Relaxed crystal structures

BaEr2CoO5 (Immm), relaxed in PBE:
{"group": "Immm", "cell": {"a": 3.681, "b": 5.753, "c": 11.542}, "sites": [["Ba", "2a", 0, 0, 0], ["Er", "4j", 0.5, 0, 0.2965], ["Co", "2c", 0.5, 0.5, 0], ["O", "2d", 0.5, 0, 0.5], ["O", "8l", 0, 0.2412, 0.3482]]}

BaRuO3 (P63/mmc), relaxed in PBE:
{"group": "P6_3/mmc", "cell": {"a": 5.781, "c": 9.567}, "sites": [["Ba", "2a", 0, 0, 0], ["Ba", "2d", "1/3", "2/3", 0.75], ["Ru", "4f", "1/3", "2/3", 0.1175], ["O", "6g", 0.5, 0, 0], ["O", "6h", 0.1778, 0.3556, 0.25]]}

Ba2OsO5 (Cmcm), no spin, relaxed in PBE:
{"group": "Cmcm", "cell": {"a": 8.523, "b": 11.193, "c": 5.789}, "sites": [["Ba", "8g", 0.2378, 0.8594, 0.25], ["Os", "4c", 0, 0.1214, 0.25], ["O", "4a", 0, 0, 0], ["O", "8f", 0, 0.2431, 0.0245], ["O", "8g", 0.2245, 0.1084, 0.25]]}

Ba2ReO5 (Cmcm), no spin, relaxed in PBE:
{"group": "Cmcm", "cell": {"a": 8.289, "b": 11.415, "c": 5.925}, "sites": [["Ba", "8g", 0.2342, 0.8587, 0.25], ["Re", "4c", 0, 0.1206, 0.25], ["O", "4a", 0, 0, 0], ["O", "8f", 0, 0.241, 0.0283], ["O", "8g", 0.2237, 0.1015, 0.25]]}
